Relaxed structures: Al0.0625Ga0.9375Sb/In0.8125Al0.1875As0.6875Sb0.3125 on InAs0.6875Sb0.3125(001)

Each layer is strained to the substrate's lattice, and an alloy is one quasirandom cell.

Bulk In0.8125Al0.1875As0.6875Sb0.3125, strained in its (001) plane (3 Al, 11 As, 13 In and 5 Sb atoms), relaxed in r2SCAN+rVV10:
32
Lattice="8.8021 0 0 0 8.8021 0 0 0 12.101" pbc="T T T"
In 4.44 0.05 0.839
Al 4.558 4.335 0.789
In 8.646 4.445 0.873
In 8.769 8.761 0.932
Sb 2.298 4.389 2.231
As 2.221 0.009 2.332
As 6.475 4.492 2.368
As 6.58 8.711 2.437
In 6.581 2.224 3.787
Al 6.565 6.583 3.771
In 2.22 6.661 3.849
In 2.204 2.138 3.891
As 4.528 6.596 5.195
As 8.667 6.586 5.174
As 4.439 2.202 5.318
As 8.751 2.207 5.297
In 4.444 4.438 6.75
In 4.532 8.762 6.7
In 8.66 8.773 6.722
In 8.758 4.423 6.767
Sb 2.22 0.015 8.243
As 2.217 4.391 8.199
As 6.586 4.482 8.322
As 6.571 8.726 8.348
Al 6.574 6.601 9.649
In 6.517 2.207 9.767
In 2.227 6.491 9.773
In 2.33 2.318 9.859
Sb 4.528 6.514 11.344
Sb 8.68 6.612 11.252
Sb 8.785 2.195 11.378
As 4.47 2.296 11.462

A superlattice of the two layers (7 Al, 18 As, 22 Ga, 19 In and 30 Sb atoms), relaxed in r2SCAN:
96
Lattice="8.8021 0 0 0 8.8021 0 0 0 36.2041" pbc="T T T"
Ga 4.416 4.416 0.725
Ga 8.774 4.426 0.697
Al 8.757 8.773 0.662
Ga 4.434 8.781 0.761
Sb 2.189 4.423 2.193
Sb 6.603 4.4 2.24
Sb 2.18 8.774 2.183
Sb 6.615 8.797 2.261
Ga 2.191 2.194 3.681
Ga 6.606 2.201 3.744
Ga 2.193 6.603 3.728
Ga 6.602 6.596 3.749
Sb 0.012 2.202 5.236
Sb 4.385 2.201 5.222
Sb 4.393 6.598 5.242
Sb 0.002 6.597 5.251
Ga 0.004 0.002 6.75
Ga 4.395 0.003 6.744
Ga 4.394 4.395 6.744
Ga 0.005 4.396 6.754
Sb 2.201 0 8.263
Sb 6.6 0.002 8.256
Sb 2.202 4.4 8.261
Sb 6.599 4.398 8.256
Ga 2.201 2.204 9.769
Ga 6.603 2.201 9.771
Ga 2.202 6.597 9.77
Ga 6.603 6.6 9.772
Sb 0.005 2.204 11.285
Sb 4.399 2.204 11.275
Sb 0.007 6.598 11.289
Sb 4.397 6.6 11.283
Al 0.018 0.004 12.821
Ga 4.39 0.006 12.783
Ga 0.004 4.398 12.801
Ga 4.403 4.397 12.795
Sb 6.575 0.005 14.287
Sb 2.209 4.392 14.315
Sb 6.601 4.4 14.302
Sb 2.236 0.013 14.351
Ga 6.585 2.191 15.806
Ga 2.234 6.587 15.83
Ga 6.582 6.617 15.794
Ga 2.233 2.22 15.881
Sb 8.773 2.174 17.306
Sb 8.794 6.633 17.257
Sb 4.451 2.271 17.401
Sb 4.426 6.54 17.355
In 8.681 4.426 18.943
Al 4.537 4.43 18.978
In 4.429 8.784 19.055
In 8.779 8.78 19.055
Sb 2.28 4.391 20.408
As 2.199 0.009 20.52
As 6.518 4.518 20.487
As 6.606 8.699 20.597
In 6.586 2.234 21.932
Al 6.592 6.583 21.948
In 2.196 6.661 22.036
In 2.205 2.14 22.075
As 4.531 6.593 23.359
As 8.664 6.585 23.387
As 4.451 2.207 23.489
As 8.744 2.213 23.477
In 4.448 4.441 24.938
In 4.533 8.761 24.881
In 8.66 8.782 24.922
In 8.755 4.418 24.972
Sb 2.225 0.017 26.448
As 2.221 4.391 26.403
As 6.583 4.48 26.527
As 6.566 8.727 26.547
Al 6.574 6.602 27.856
In 6.517 2.206 27.984
In 2.227 6.489 27.989
In 2.329 2.323 28.077
Sb 8.672 6.604 29.474
Sb 8.781 2.198 29.608
Sb 4.536 6.508 29.562
As 4.471 2.297 29.685
Al 4.564 4.334 31.123
In 4.437 0.046 31.163
In 8.623 4.446 31.219
In 8.763 8.754 31.263
Sb 2.299 4.398 32.551
As 6.458 4.483 32.745
As 2.221 8.799 32.656
As 6.57 8.706 32.779
Al 6.546 6.596 34.144
In 2.207 2.141 34.195
In 6.568 2.197 34.171
In 2.235 6.656 34.19
As 8.68 6.596 35.528
As 4.505 6.617 35.616
As 4.398 2.179 35.699
As 8.782 2.198 35.653
